Relaxed structures from a DFT study of interstitial H in amorphous In-Ga oxide (In:Ga = 3:1)

They can include metastable forms and reference structures, such as a clean host or a free molecule. Learned potentials proposed many of the starting structures, and made any amorphous part.

A periodic cell (Ga18HIn54O108, charge +1), relaxed in HSE06:
181
Lattice="13.3473 0 0 0 13.3473 0 0 0 13.3473" pbc="T T T"
In 8.543 12.143 0.141
O 3.649 4.836 0.306
In 7.919 7.023 0.313
O 10.307 0.16 0.353
Ga 5.534 5.15 0.548
O 7.329 0.579 0.592
O 4.366 0.64 0.827
O 1.886 1.644 0.872
In 3.784 2.696 0.851
In 10.376 9.758 0.873
In 0.306 10.96 0.86
O 5.811 3.38 0.974
In 1.895 5.83 1.133
O 9.429 5.982 1.219
O 6.964 11.094 1.22
O 0.037 6.856 1.329
In 3.106 9.094 1.308
O 11.567 3.881 1.448
In 0.081 2.528 1.565
O 6.3 6.469 1.593
In 2.595 13.128 1.621
O 8.892 8.575 1.795
In 7.441 2.3 1.901
O 9.55 11.521 1.946
O 3.268 11.158 1.986
O 5.099 9.302 2.108
O 11.98 10.037 2.143
O 3.099 7.157 2.26
O 1.267 9.462 2.256
Ga 10.421 13.287 2.25
O 11.855 1.297 2.441
O 1.032 4.412 2.451
O 0.772 12.274 2.486
Ga 9.632 7.079 2.682
O 9.122 1.158 2.83
In 12.466 5.313 2.829
In 12.992 8.279 2.93
In 8.014 10.315 2.926
O 3.637 3.012 2.972
O 8.452 3.799 3.008
In 5.051 11.346 3.033
In 10.387 2.767 3.245
O 11.339 7.048 3.196
In 5.591 7.566 3.207
O 0.985 1.878 3.451
O 3.903 13.29 3.505
O 6.337 1.622 3.614
O 11.364 12.456 3.741
Ga 4.53 1.676 3.78
In 1.812 10.881 3.772
In 13.138 0.301 3.897
Ga 11.385 10.657 3.883
O 6.829 11.768 3.906
Ga 7.591 5.068 3.995
O 8.531 6.678 4.062
In 1.981 3.478 4.243
O 11.809 3.88 4.197
O 5.85 5.647 4.171
In 2.438 7.069 4.214
O 6.908 8.943 4.192
O 0.416 6.64 4.278
O 9.685 9.977 4.302
O 12.777 9.65 4.611
O 3.757 10.93 4.756
In 7.114 0.219 4.938
O 4.267 7.775 4.963
O 1.967 9.076 5.084
O 1.453 12.521 5.129
O 2.825 5.243 5.183
H 6.153 9.612 5.534
O 3.872 1.752 5.578
O 10.107 2.167 5.587
O 7.986 4.599 5.721
In 7.923 7.93 5.662
In 3.553 12.902 5.669
O 12.464 0.822 5.85
Ga 3.774 9.4 5.794
Ga 9.314 10.927 5.835
O 8.708 12.654 5.918
In 4.772 5.745 5.974
In 12.022 3.059 6.149
O 0.742 3.594 6.092
Ga 0.426 9.192 6.132
Ga 8.61 2.984 6.192
In 0.34 5.74 6.244
O 5.565 12.894 6.303
O 5.647 9.778 6.374
O 10.987 11.312 6.4
O 7.207 1.806 6.457
In 10.608 0.156 6.584
O 11.688 5.328 6.597
O 6.387 6.981 6.829
O 8.267 9.85 6.877
In 0.473 12.727 6.936
O 0.391 7.676 7.142
In 5.035 2.265 7.196
O 9.039 7.061 7.245
O 0.345 10.583 7.3
O 5.528 4.317 7.452
In 6.534 11.434 7.456
In 7.652 5.399 7.65
Ga 10.787 6.503 7.601
O 3.435 9.334 7.617
O 3.904 6.5 7.836
O 2.708 12.385 7.765
O 1.015 1.105 8.045
O 8.745 3.552 7.984
O 11.241 8.277 8.147
O 1.016 5.235 8.18
In 5.229 8.294 8.168
In 11.819 10.684 8.232
O 12.145 12.759 8.232
O 11.922 2.696 8.294
In 1.315 3.198 8.293
O 9.705 0.781 8.393
In 7.804 1.53 8.582
O 3.248 2.283 8.631
In 9.021 8.858 8.643
Ga 3.292 10.839 8.705
Ga 2.343 6.295 8.808
O 5.817 1.463 8.907
O 5.099 11.119 8.976
O 7.464 12.562 8.973
Ga 2.489 0.45 9.061
O 10.414 5.567 9.185
In 13.102 8.015 9.209
O 7.002 8.822 9.163
In 10.376 3.466 9.448
In 4.998 5.279 9.373
O 10.041 10.678 9.397
In 12.686 0.998 9.479
O 7.099 5.848 9.637
O 1.687 7.664 9.778
In 9.53 12.638 9.858
O 3.017 4.986 9.969
O 12.694 9.953 10.105
O 4.702 7.537 10.198
O 0.536 2.654 10.326
O 2.522 10.349 10.281
In 5.75 12.622 10.3
O 3.742 0.161 10.383
O 8.537 2.702 10.41
O 1.038 13.191 10.409
In 4.555 2.144 10.518
O 9.576 8.135 10.519
O 11.194 0.326 10.796
O 5.586 3.887 10.767
Ga 10.484 6.544 10.753
In 6.715 7.622 10.83
O 12.308 6.949 10.883
In 10.86 9.703 11.226
In 7.56 4.425 11.284
In 2.933 8.437 11.252
In 0.898 11.204 11.292
O 11.199 3.708 11.491
O 8.426 12.964 11.535
O 6.06 1.064 11.614
Ga 12.906 3.191 11.806
In 2.407 4.605 11.843
O 9.283 5.695 11.878
O 3.1 2.554 12.011
In 8.154 1.525 12.132
In 1.684 0.925 12.166
O 5.674 11.783 12.252
O 6.541 5.846 12.447
Ga 11.708 0.056 12.542
O 1.925 6.732 12.478
O 7.19 8.591 12.541
O 9.58 10.609 12.54
O 12.47 11.692 12.6
In 13.303 7.64 12.669
O 1.062 9.5 12.704
O 12.936 1.512 12.771
O 0.669 4.171 12.896
O 11.477 8.595 12.908
O 4.055 9.008 12.855
O 1.737 12.344 13.081
Ga 5.706 0.051 13.155
O 8.427 3.239 13.227
In 10.171 4.392 13.333
In 5.832 9.951 13.316

A periodic cell (Ga18HIn54O108, charge +1), relaxed in r2SCAN:
181
Lattice="13.3473 0 0 0 13.3473 0 0 0 13.3473" pbc="T T T"
In 10.211 4.492 0.027
In 8.29 12.078 0.004
In 5.809 9.861 0.052
O 10.32 0.248 0.18
O 3.651 4.888 0.333
In 7.989 6.998 0.289
O 7.413 0.632 0.456
Ga 5.531 5.162 0.545
O 1.882 1.63 0.816
In 3.771 2.706 0.798
In 10.451 9.932 0.801
O 4.395 0.632 0.864
O 5.829 3.37 0.891
In 0.268 10.96 0.963
In 1.86 5.816 1.158
In 2.957 9.064 1.192
O 9.444 5.99 1.321
O 13.329 6.853 1.355
In 0.076 2.521 1.548
O 11.572 3.897 1.469
O 6.76 11.136 1.457
O 6.346 6.45 1.578
In 2.56 13.128 1.582
O 8.977 8.623 1.72
In 7.47 2.321 1.807
O 9.444 11.62 1.796
O 3.178 11.132 1.922
O 4.961 9.227 2.002
Ga 10.384 13.319 2.13
O 11.94 10.051 2.227
O 3.081 7.151 2.259
O 1.227 9.425 2.327
O 11.828 1.297 2.404
O 1.013 4.391 2.47
O 0.766 12.279 2.548
O 9.109 1.183 2.752
In 12.446 5.337 2.842
Ga 9.594 7.16 2.757
O 3.646 3.003 2.932
In 8.087 10.241 2.856
In 5.03 11.287 2.866
O 8.42 3.816 3.023
In 12.93 8.287 2.993
In 5.511 7.527 3.139
In 10.361 2.794 3.216
O 11.296 7.052 3.308
O 1.003 1.848 3.442
O 6.355 1.532 3.53
O 3.93 13.234 3.452
Ga 4.54 1.637 3.691
O 11.303 12.482 3.68
In 1.846 10.86 3.8
In 13.096 0.303 3.877
Ga 7.59 5.134 3.997
O 6.831 8.978 3.971
Ga 11.421 10.704 3.998
O 8.427 6.796 4.101
O 6.795 11.644 4.096
In 1.993 3.46 4.245
O 11.818 3.867 4.184
O 5.806 5.611 4.152
In 2.426 7.127 4.23
O 0.403 6.658 4.285
O 9.683 10.018 4.27
O 12.84 9.702 4.673
O 3.868 10.901 4.698
H 6.513 11.06 4.824
In 7.111 0.296 5.005
O 4.288 7.758 4.965
O 2.043 9.109 5.146
O 2.76 5.254 5.2
O 1.471 12.501 5.165
O 3.896 1.732 5.503
O 10.084 2.196 5.575
In 3.584 12.875 5.615
O 8.009 4.64 5.721
In 7.581 8.149 5.69
Ga 3.937 9.425 5.826
Ga 9.326 10.972 5.805
O 8.777 12.717 5.799
O 12.465 0.828 5.857
In 4.738 5.742 5.968
In 11.985 3.109 6.132
O 0.718 3.585 6.13
Ga 8.593 3.021 6.203
In 0.342 5.761 6.242
Ga 0.517 9.241 6.19
O 11.046 11.303 6.301
O 5.591 12.826 6.285
O 7.172 1.857 6.475
O 5.723 9.617 6.512
In 10.583 0.205 6.555
O 11.658 5.362 6.569
O 6.323 6.946 6.884
O 8.282 9.933 6.864
In 0.398 12.724 6.935
In 5.026 2.317 7.14
O 8.976 7.149 7.19
O 0.401 7.701 7.157
O 5.524 4.336 7.45
O 0.362 10.626 7.377
Ga 10.717 6.555 7.528
In 6.431 11.313 7.516
In 7.665 5.454 7.651
O 3.388 9.451 7.655
O 2.782 12.448 7.721
O 3.84 6.518 7.818
O 8.699 3.564 8.007
O 11.218 8.31 8.132
O 0.895 1.03 8.161
O 0.881 5.28 8.245
In 5.165 8.307 8.201
In 11.785 10.624 8.204
O 11.98 2.77 8.305
In 1.118 3.218 8.33
O 11.974 12.753 8.265
O 9.679 0.91 8.353
O 3.193 2.377 8.447
In 8.971 8.858 8.599
In 7.73 1.591 8.655
Ga 2.583 0.619 8.783
Ga 2.304 6.271 8.792
Ga 3.286 10.926 8.782
O 7.56 12.527 8.8
O 5.702 1.391 8.869
O 10.357 5.606 9.135
In 13.066 7.96 9.216
O 6.966 8.9 9.191
O 5.069 11.283 9.162
In 10.347 3.502 9.426
In 5.002 5.281 9.38
O 10.011 10.666 9.374
In 12.525 1.004 9.523
O 7.122 5.803 9.667
In 9.547 12.66 9.728
O 1.665 7.649 9.78
O 2.996 4.963 9.938
O 12.633 9.904 10.139
O 4.722 7.497 10.209
O 2.43 10.396 10.306
O 0.511 2.601 10.386
In 6.197 12.531 10.425
O 3.03 0.378 10.502
In 4.424 2.107 10.499
O 8.594 2.648 10.461
O 9.465 8.099 10.497
O 5.574 3.803 10.705
Ga 10.427 6.53 10.74
In 6.794 7.59 10.817
O 10.89 0.602 10.906
O 12.258 6.906 10.887
O 0.119 13.09 10.964
In 2.937 8.432 11.195
In 10.753 9.67 11.205
In 7.512 4.259 11.381
In 0.77 11.12 11.373
O 8.29 13.016 11.35
O 5.757 0.9 11.499
O 11.171 3.739 11.486
Ga 12.887 3.236 11.845
In 2.408 4.685 11.851
O 9.252 5.734 11.93
O 3.081 2.671 12.041
In 1.624 0.936 12.062
In 9.083 1.438 12.202
O 6.55 5.8 12.432
O 6.04 11.739 12.406
Ga 11.896 13.342 12.427
O 1.916 6.784 12.498
O 9.396 10.572 12.477
O 7.179 8.568 12.568
In 13.244 7.621 12.688
O 4.006 9.084 12.776
O 1.028 9.475 12.817
O 12.193 11.523 12.845
O 12.878 1.612 12.865
O 0.635 4.273 12.9
O 11.393 8.568 12.885
Ga 5.741 0.151 13.146
O 1.609 12.323 13.105
O 8.563 3.19 13.232

A periodic cell (Ga18HIn54O108, charge +1), relaxed in HSE06:
181
Lattice="13.3473 0 0 0 13.3473 0 0 0 13.3473" pbc="T T T"
In 10.2 4.491 0.016
In 8.29 12.073 0.001
In 5.803 9.843 0.069
O 10.345 0.259 0.162
In 7.951 6.972 0.292
O 3.642 4.874 0.355
O 7.407 0.618 0.468
Ga 5.523 5.138 0.564
O 1.885 1.618 0.832
In 3.765 2.691 0.82
In 10.431 9.909 0.796
O 4.392 0.622 0.855
O 5.818 3.353 0.93
In 0.27 10.969 0.961
In 1.85 5.835 1.146
In 2.963 9.066 1.22
O 9.419 5.992 1.304
O 13.33 6.866 1.344
In 0.077 2.522 1.534
O 11.564 3.913 1.454
O 6.752 11.11 1.47
O 6.308 6.458 1.574
In 2.576 13.11 1.572
O 8.971 8.623 1.728
In 7.465 2.303 1.825
O 9.442 11.62 1.775
O 3.193 11.125 1.935
O 4.961 9.212 2.022
Ga 10.395 13.328 2.102
O 11.94 10.036 2.192
O 3.035 7.162 2.265
O 1.223 9.448 2.327
O 11.839 1.311 2.386
O 1.003 4.405 2.445
O 0.786 12.284 2.546
O 9.139 1.21 2.707
Ga 9.593 7.151 2.744
In 12.442 5.336 2.831
In 8.088 10.243 2.858
In 5.033 11.276 2.882
O 3.64 2.966 2.954
O 8.408 3.809 3.026
In 12.94 8.286 2.983
In 10.364 2.809 3.187
In 5.532 7.531 3.161
O 11.305 7.051 3.259
O 0.961 1.893 3.451
O 3.939 13.215 3.459
O 6.364 1.495 3.552
O 11.334 12.475 3.621
Ga 4.549 1.612 3.714
In 1.859 10.87 3.798
In 13.096 0.316 3.854
Ga 11.418 10.7 3.939
Ga 7.607 5.129 4.019
O 6.865 8.955 3.981
O 8.458 6.781 4.113
O 6.785 11.62 4.108
In 1.976 3.493 4.213
O 11.775 3.894 4.179
O 5.832 5.633 4.17
In 2.42 7.124 4.237
O 0.404 6.654 4.295
O 9.685 10.053 4.258
O 12.801 9.685 4.659
O 3.865 10.888 4.705
H 6.514 11.025 4.825
O 4.274 7.758 4.965
In 7.083 0.273 5.051
O 2.024 9.113 5.141
O 2.79 5.247 5.166
O 1.49 12.497 5.17
O 3.95 1.678 5.532
O 10.084 2.203 5.601
In 3.596 12.853 5.63
O 8.007 4.627 5.74
In 7.596 8.136 5.701
O 12.451 0.812 5.827
Ga 3.93 9.419 5.835
Ga 9.327 10.982 5.803
O 8.789 12.729 5.763
In 4.74 5.75 5.967
In 11.972 3.121 6.117
O 0.692 3.611 6.111
Ga 8.591 3.011 6.228
Ga 0.488 9.247 6.172
In 0.314 5.781 6.256
O 11.023 11.332 6.336
O 5.597 12.767 6.303
O 7.169 1.851 6.495
O 5.719 9.604 6.524
In 10.576 0.214 6.563
O 11.652 5.374 6.588
O 8.294 9.92 6.85
O 6.328 6.942 6.88
In 0.384 12.738 6.909
In 5.027 2.331 7.159
O 8.972 7.145 7.209
O 0.378 7.718 7.16
O 0.334 10.642 7.345
O 5.511 4.343 7.441
Ga 10.715 6.566 7.547
In 6.417 11.279 7.547
In 7.662 5.459 7.654
O 3.399 9.452 7.661
O 2.797 12.45 7.738
O 3.858 6.514 7.834
O 8.687 3.571 8.027
O 0.898 1.039 8.131
O 11.215 8.315 8.143
O 0.943 5.271 8.214
In 5.167 8.296 8.202
In 11.784 10.662 8.211
O 9.631 0.867 8.347
O 11.935 2.753 8.284
In 1.124 3.216 8.294
O 11.994 12.779 8.257
O 3.189 2.385 8.44
In 8.98 8.87 8.598
In 7.725 1.607 8.677
Ga 2.576 0.63 8.775
Ga 2.321 6.283 8.816
Ga 3.281 10.922 8.791
O 7.542 12.473 8.835
O 5.71 1.409 8.872
O 10.368 5.609 9.147
In 13.069 7.997 9.22
O 6.975 8.885 9.179
O 5.06 11.262 9.188
In 10.353 3.518 9.431
In 5.009 5.262 9.375
O 10.016 10.68 9.379
In 12.539 1.012 9.513
O 7.098 5.812 9.667
In 9.527 12.657 9.741
O 1.662 7.661 9.785
O 3.026 5.006 9.98
O 12.624 9.927 10.13
O 4.719 7.534 10.215
O 0.489 2.628 10.335
O 2.413 10.398 10.311
In 6.199 12.487 10.445
O 3.014 0.412 10.496
In 4.432 2.091 10.514
O 8.608 2.652 10.466
O 9.478 8.113 10.488
O 5.597 3.777 10.677
Ga 10.433 6.546 10.742
In 6.777 7.599 10.804
O 10.903 0.596 10.887
O 12.26 6.941 10.886
O 0.145 13.108 10.955
In 2.935 8.445 11.205
In 10.754 9.674 11.198
In 7.518 4.254 11.376
In 0.764 11.134 11.379
O 8.299 13.031 11.367
O 5.729 0.845 11.494
O 11.178 3.742 11.485
Ga 12.899 3.245 11.819
In 2.426 4.68 11.869
O 9.256 5.73 11.918
In 1.638 0.928 12.076
O 3.094 2.667 12.055
In 9.105 1.438 12.201
Ga 11.915 0.01 12.406
O 6.07 11.715 12.425
O 6.55 5.756 12.451
O 1.915 6.791 12.503
O 9.41 10.581 12.475
O 7.146 8.533 12.571
In 13.246 7.642 12.686
O 12.905 1.625 12.842
O 3.985 9.108 12.797
O 1.007 9.491 12.81
O 12.235 11.554 12.832
O 0.647 4.275 12.871
O 11.398 8.589 12.872
O 1.628 12.327 13.105
Ga 5.747 0.135 13.153
O 8.569 3.179 13.218

A periodic cell (Ga18HIn54O108, charge +1), relaxed in r2SCAN:
181
Lattice="13.3473 0 0 0 13.3473 0 0 0 13.3473" pbc="T T T"
In 8.331 12.053 0.03
In 5.844 9.854 0.079
O 10.319 0.228 0.168
O 3.671 4.869 0.328
In 7.983 6.975 0.261
O 7.421 0.599 0.424
Ga 5.548 5.118 0.526
O 4.419 0.606 0.845
O 1.896 1.578 0.814
In 3.783 2.671 0.775
In 10.47 9.93 0.831
O 5.846 3.332 0.851
In 0.301 10.927 0.93
O 9.566 6.019 1.133
In 1.925 5.821 1.18
In 3.082 9.079 1.317
O 11.591 3.882 1.446
O 0.045 6.85 1.374
O 6.845 11.097 1.415
In 0.106 2.511 1.527
O 6.375 6.386 1.585
In 2.61 13.08 1.567
O 8.993 8.627 1.731
In 7.49 2.285 1.765
O 9.498 11.61 1.823
O 3.294 11.124 2.003
O 5.08 9.229 2.124
Ga 10.408 13.301 2.131
O 11.977 10.035 2.243
O 3.165 7.133 2.329
O 1.274 9.428 2.297
O 11.847 1.278 2.383
O 1.07 4.386 2.469
O 0.802 12.256 2.522
Ga 9.768 7.139 2.558
O 9.123 1.159 2.751
In 12.51 5.303 2.825
O 3.657 3.019 2.885
In 8.082 10.274 2.932
O 8.445 3.796 2.952
In 12.988 8.285 3
In 5.126 11.324 3.025
In 5.443 7.436 3.132
In 10.386 2.777 3.19
O 11.372 7.023 3.298
O 0.999 1.862 3.443
O 6.359 1.575 3.499
O 3.935 13.262 3.465
Ga 4.55 1.665 3.666
O 11.336 12.475 3.692
O 8.54 6.66 3.834
H 7.92 7.5 3.832
In 1.851 10.865 3.807
In 13.12 0.293 3.864
Ga 7.579 5.052 3.947
O 7.09 8.608 3.988
Ga 11.43 10.696 4.02
O 6.876 11.598 4.111
O 11.83 3.863 4.167
O 5.835 5.597 4.183
In 2.037 3.428 4.269
O 0.427 6.646 4.308
In 2.44 7.091 4.291
O 9.697 10.015 4.306
O 12.868 9.702 4.673
O 3.824 10.932 4.78
In 7.134 0.221 4.872
O 4.305 7.766 5.008
O 2.035 9.09 5.146
O 2.817 5.218 5.193
O 1.425 12.518 5.15
O 3.806 1.826 5.444
O 10.086 2.216 5.554
In 3.52 12.937 5.595
O 8.06 4.679 5.685
O 12.462 0.842 5.847
Ga 9.3 11 5.808
O 8.779 12.748 5.831
Ga 3.878 9.428 5.862
In 4.734 5.718 5.999
In 7.309 8.4 6.005
In 11.985 3.107 6.117
O 0.711 3.622 6.138
Ga 8.577 3.024 6.167
Ga 0.515 9.248 6.205
In 0.276 5.777 6.272
O 11.037 11.296 6.3
O 5.523 13 6.256
O 7.182 1.833 6.394
In 10.583 0.225 6.542
O 11.59 5.401 6.538
O 5.655 9.635 6.595
In 0.368 12.728 6.936
O 6.231 6.933 6.991
O 8.24 10.073 6.977
In 5.04 2.249 7.068
O 8.897 7.23 7.197
O 0.385 7.713 7.171
O 5.522 4.288 7.413
O 0.351 10.638 7.38
In 6.388 11.46 7.393
Ga 10.649 6.601 7.493
In 7.66 5.467 7.639
O 3.318 9.45 7.677
O 2.758 12.458 7.706
O 3.791 6.489 7.858
O 8.661 3.564 7.976
O 0.876 1.04 8.144
O 11.19 8.322 8.13
In 11.762 10.614 8.196
O 9.696 0.941 8.345
O 11.973 2.784 8.289
In 1.129 3.238 8.33
O 0.83 5.302 8.273
In 5.042 8.315 8.317
O 11.954 12.752 8.27
O 3.189 2.371 8.418
In 7.721 1.571 8.596
In 8.934 8.892 8.69
Ga 2.561 0.631 8.769
O 5.697 1.417 8.837
Ga 3.279 10.955 8.781
O 7.553 12.576 8.763
Ga 2.261 6.274 8.855
O 10.296 5.612 9.083
O 5.08 11.298 9.087
In 13.031 7.936 9.224
O 6.918 8.815 9.229
In 4.957 5.191 9.329
In 10.319 3.494 9.384
O 10.008 10.671 9.404
In 12.519 1.012 9.513
O 7.051 5.761 9.649
In 9.553 12.671 9.696
O 1.625 7.658 9.834
O 2.95 4.91 9.932
O 12.627 9.897 10.12
O 4.613 7.505 10.277
O 2.459 10.422 10.321
O 0.524 2.586 10.365
O 8.581 2.616 10.429
In 6.224 12.475 10.412
O 3.026 0.358 10.481
In 4.431 2.066 10.484
O 9.507 8.107 10.535
O 5.529 3.79 10.735
Ga 10.403 6.503 10.708
O 10.89 0.59 10.898
O 12.233 6.869 10.892
In 6.672 7.513 10.851
O 0.126 13.085 10.95
In 10.788 9.669 11.239
In 7.5 4.231 11.335
In 2.85 8.473 11.302
In 0.756 11.112 11.335
O 8.3 12.945 11.341
O 11.194 3.707 11.435
O 5.78 0.863 11.465
Ga 12.903 3.204 11.825
O 9.223 5.641 11.839
In 2.41 4.647 11.862
O 3.086 2.633 12.037
In 1.635 0.897 12.062
In 9.06 1.394 12.168
O 6.548 5.779 12.417
O 5.99 11.701 12.379
Ga 11.891 13.33 12.42
O 1.915 6.731 12.516
O 9.413 10.538 12.503
O 7.164 8.533 12.555
In 13.249 7.574 12.687
O 1.044 9.428 12.711
O 12.215 11.509 12.829
O 12.889 1.585 12.852
O 0.636 4.22 12.909
O 11.439 8.571 12.924
O 4.037 9.024 12.868
Ga 5.749 0.108 13.114
O 1.649 12.266 13.096
O 8.577 3.147 13.209
In 10.244 4.423 13.291

A periodic cell (Ga18HIn54O108, charge +1), relaxed in HSE06:
181
Lattice="13.3473 0 0 0 13.3473 0 0 0 13.3473" pbc="T T T"
In 8.335 12.043 0.039
In 5.839 9.838 0.081
O 10.339 0.24 0.153
In 7.944 6.955 0.255
O 7.416 0.583 0.438
O 3.662 4.858 0.352
Ga 5.539 5.101 0.538
O 4.417 0.602 0.841
O 1.898 1.569 0.83
In 3.778 2.66 0.799
In 10.467 9.919 0.822
O 5.835 3.322 0.887
In 0.315 10.936 0.929
O 9.542 6.024 1.093
In 1.926 5.851 1.18
O 11.583 3.897 1.43
O 0.053 6.864 1.369
In 3.099 9.08 1.359
O 6.873 11.051 1.395
In 0.105 2.511 1.51
O 6.337 6.403 1.57
In 2.627 13.066 1.563
O 9.005 8.629 1.73
In 7.484 2.267 1.779
O 9.514 11.611 1.807
O 3.31 11.12 2.021
Ga 10.425 13.309 2.108
O 5.09 9.224 2.151
O 11.986 10.022 2.213
O 3.147 7.143 2.345
O 1.278 9.446 2.299
O 11.862 1.29 2.367
O 1.064 4.404 2.445
Ga 9.771 7.127 2.525
O 0.825 12.26 2.523
O 9.155 1.185 2.706
In 12.509 5.3 2.814
O 3.651 2.983 2.91
In 8.092 10.268 2.928
O 8.431 3.785 2.953
In 12.996 8.284 2.992
In 5.126 11.308 3.045
In 10.389 2.791 3.157
O 11.381 7.018 3.245
In 5.469 7.442 3.155
O 0.959 1.907 3.45
O 6.365 1.54 3.518
O 3.94 13.243 3.475
O 11.373 12.469 3.644
Ga 4.556 1.639 3.689
In 13.126 0.305 3.848
O 8.559 6.637 3.808
H 7.956 7.473 3.849
In 1.861 10.877 3.809
Ga 7.591 5.042 3.965
O 7.121 8.592 4.011
Ga 11.429 10.694 3.965
O 6.879 11.596 4.074
In 2.017 3.463 4.235
O 11.789 3.886 4.158
O 5.855 5.613 4.191
O 0.43 6.644 4.319
In 2.435 7.093 4.3
O 9.702 10.047 4.297
O 12.832 9.682 4.661
O 3.82 10.918 4.788
In 7.107 0.193 4.907
O 4.291 7.766 5.014
O 2.016 9.095 5.144
O 2.84 5.215 5.166
O 1.439 12.518 5.155
O 3.849 1.766 5.474
O 10.08 2.225 5.582
In 3.533 12.915 5.612
O 8.056 4.667 5.701
O 12.446 0.832 5.822
Ga 9.304 11.012 5.808
O 8.793 12.76 5.792
Ga 3.864 9.422 5.874
In 4.737 5.727 5.993
In 7.298 8.411 6.023
In 11.969 3.119 6.1
O 0.683 3.643 6.119
Ga 8.566 3.013 6.195
Ga 0.486 9.252 6.191
In 0.264 5.794 6.29
O 11.016 11.325 6.333
O 5.538 12.925 6.266
O 7.173 1.822 6.416
In 10.575 0.236 6.551
O 11.596 5.417 6.554
O 5.646 9.622 6.615
In 0.351 12.741 6.913
O 6.237 6.926 6.98
O 8.24 10.076 6.971
In 5.04 2.252 7.082
O 8.899 7.234 7.208
O 0.367 7.728 7.176
O 0.323 10.652 7.349
O 5.503 4.28 7.38
In 6.379 11.427 7.44
Ga 10.653 6.616 7.505
In 7.669 5.484 7.639
O 3.322 9.453 7.685
O 2.779 12.466 7.721
O 3.822 6.477 7.89
O 8.638 3.572 7.998
O 0.877 1.044 8.117
O 11.192 8.331 8.139
O 0.911 5.29 8.246
In 11.757 10.646 8.202
O 9.652 0.896 8.342
O 11.927 2.766 8.267
In 1.127 3.231 8.29
In 5.037 8.307 8.325
O 11.974 12.773 8.264
O 3.179 2.385 8.417
In 7.709 1.568 8.615
In 8.94 8.898 8.692
Ga 2.553 0.645 8.764
O 5.692 1.428 8.84
Ga 3.273 10.955 8.79
O 7.53 12.547 8.802
Ga 2.29 6.287 8.896
O 10.302 5.612 9.083
O 5.072 11.277 9.118
In 13.037 7.974 9.23
O 6.93 8.785 9.216
In 4.966 5.116 9.292
In 10.316 3.504 9.385
O 10.007 10.681 9.405
In 12.527 1.018 9.505
O 7.005 5.766 9.637
In 9.533 12.665 9.717
O 1.618 7.668 9.849
O 3.002 4.964 9.994
O 12.614 9.92 10.112
O 0.497 2.61 10.313
O 4.586 7.622 10.298
O 2.431 10.44 10.32
O 8.592 2.611 10.433
In 6.22 12.439 10.439
O 3.006 0.39 10.478
In 4.433 2.043 10.507
O 9.528 8.114 10.523
O 5.563 3.745 10.703
Ga 10.41 6.507 10.701
In 6.621 7.509 10.842
O 10.899 0.58 10.883
O 12.236 6.895 10.887
O 0.145 13.104 10.947
In 10.787 9.663 11.23
In 7.508 4.227 11.323
In 2.836 8.515 11.319
In 0.739 11.129 11.339
O 11.198 3.709 11.431
O 8.303 12.949 11.365
O 5.759 0.819 11.466
Ga 12.912 3.21 11.796
O 9.224 5.622 11.808
In 2.422 4.646 11.889
In 1.645 0.888 12.081
O 3.095 2.631 12.056
In 9.071 1.389 12.172
O 6.541 5.744 12.42
O 5.99 11.684 12.394
Ga 11.906 13.344 12.405
O 1.912 6.738 12.532
O 7.132 8.501 12.548
O 9.439 10.553 12.498
In 13.255 7.588 12.685
O 1.027 9.442 12.69
O 12.912 1.596 12.831
O 12.257 11.539 12.828
O 0.641 4.216 12.882
O 11.453 8.591 12.912
O 4.011 9.056 12.901
Ga 5.753 0.092 13.124
O 1.668 12.271 13.103
O 8.579 3.135 13.198
In 10.233 4.417 13.272
